Relaxed crystal structures

GdIrB4 (Cmmm), relaxed in r2SCAN:
{"group": "Cmmm", "cell": {"a": 7.404, "b": 9.43, "c": 3.574}, "sites": [["Gd", "4i", 0, 0.2023, 0], ["Ir", "4g", 0.3078, 0, 0], ["B", "4h", 0.1224, 0, 0.5], ["B", "4j", 0, 0.4092, 0.5], ["B", "8q", 0.2203, 0.3423, 0.5]]}

GdIr6B3 (P-6), relaxed in r2SCAN:
{"group": "P-6", "cell": {"a": 7.254, "c": 2.936}, "sites": [["Gd", "1a", 0, 0, 0], ["Ir", "3k", 0.4183, 0.1335, 0.5], ["Ir", "3k", 0.2895, 0.4383, 0.5], ["B", "3j", 0.4584, 0.3767, 0]]}

Gd2Ir11B7 (Pm), relaxed in r2SCAN:
{"group": "Pm", "cell": {"a": 12.153, "b": 2.905, "c": 7.423, "beta": 102.13}, "sites": [["Gd", "1a", 0, 0, 0], ["Gd", "1a", 0.4583, 0, 0.3173], ["Ir", "1b", 0.2279, 0.5, 0.1621], ["Ir", "1b", 0.6899, 0.5, 0.4686], ["Ir", "1b", 0.9231, 0.5, 0.6291], ["Ir", "1b", 0.1508, 0.5, 0.7843], ["Ir", "1b", 0.386, 0.5, 0.9357], ["Ir", "1b", 0.6162, 0.5, 0.0938], ["Ir", "1b", 0.8506, 0.5, 0.2291], ["Ir", "1b", 0.0695, 0.5, 0.3897], ["Ir", "1b", 0.3103, 0.5, 0.5375], ["Ir", "1b", 0.5372, 0.5, 0.6993], ["Ir", "1b", 0.7694, 0.5, 0.8559], ["B", "1a", 0.7883, 0, 0.6503], ["B", "1a", 0.26, 0, 0.9564], ["B", "1a", 0.73, 0, 0.2625], ["B", "1a", 0.4113, 0, 0.726], ["B", "1a", 0.6387, 0, 0.8875], ["B", "1a", 0.1978, 0, 0.3703], ["B", "1a", 0.0497, 0, 0.5984]]}

Gd2Ir11B4 (C2/m), relaxed in r2SCAN:
{"group": "C2/m", "cell": {"a": 23.174, "b": 2.902, "c": 7.209, "beta": 102.05}, "sites": [["Gd", "4i", 0.6225, 0, 0.1572], ["Ir", "2a", 0, 0, 0], ["Ir", "4i", 0.0415, 0, 0.3783], ["Ir", "4i", 0.0834, 0, 0.7742], ["Ir", "4i", 0.1604, 0, 0.5326], ["Ir", "4i", 0.2055, 0, 0.9235], ["Ir", "4i", 0.2415, 0, 0.3229], ["B", "4i", 0.5167, 0, 0.7913], ["B", "4i", 0.5985, 0, 0.562]]}

GdIr5B3 (Pm), relaxed in r2SCAN:
{"group": "Pm", "cell": {"a": 11.112, "b": 2.924, "c": 7.368, "beta": 100.93}, "sites": [["Gd", "1a", 0, 0, 0], ["Gd", "1a", 0.4105, 0, 0.3293], ["Ir", "1b", 0.2394, 0.5, -0.0013], ["Ir", "1b", 0.4885, 0.5, 0.0008], ["Ir", "1b", 0.7508, 0.5, -0.0002], ["Ir", "1b", 0.9144, 0.5, 0.3296], ["Ir", "1b", 0.1662, 0.5, 0.3236], ["Ir", "1b", 0.6594, 0.5, 0.3255], ["Ir", "1b", 0.8303, 0.5, 0.6668], ["Ir", "1b", 0.0788, 0.5, 0.6592], ["Ir", "1b", 0.3273, 0.5, 0.6632], ["Ir", "1b", 0.576, 0.5, 0.6549], ["B", "1a", 0.6307, 0, 0.1049], ["B", "1a", 0.0609, 0, 0.4286], ["B", "1a", 0.8022, 0, 0.4405], ["B", "1a", 0.2127, 0, 0.7889], ["B", "1a", 0.4639, 0, 0.7686], ["B", "1a", 0.719, 0, 0.7761]]}

GdIr6B3 (Pm), relaxed in r2SCAN:
{"group": "Pm", "cell": {"a": 7.246, "b": 2.954, "c": 7.259, "beta": 119.96}, "sites": [["Gd", "1a", 0, 0, 0], ["Ir", "1b", 0.4252, 0.5, 0.1261], ["Ir", "1b", 0.2958, 0.5, 0.4277], ["Ir", "1b", 0.8637, 0.5, 0.2747], ["Ir", "1b", 0.5793, 0.5, 0.8453], ["Ir", "1b", 0.7239, 0.5, 0.574], ["Ir", "1b", 0.1446, 0.5, 0.7069], ["B", "1a", 0.4988, 0, 0.384], ["B", "1a", 0.0944, 0, 0.4837], ["B", "1a", 0.614, 0, 0.0611]]}

GdIr4B5 (P-4), relaxed in r2SCAN:
{"group": "P-4", "cell": {"a": 8.018, "c": 3.913}, "sites": [["Gd", "1b", 0, 0, 0.5], ["Gd", "1c", 0.5, 0.5, 0], ["Ir", "4h", 0.2928, 0.8493, 0.8619], ["Ir", "4h", 0.547, 0.8304, 0.4001], ["B", "4h", 0.2981, 0.7455, 0.3779], ["B", "4h", 0.6911, 0.883, 0.8944], ["B", "2g", 0.5, 0, -0.0483]]}
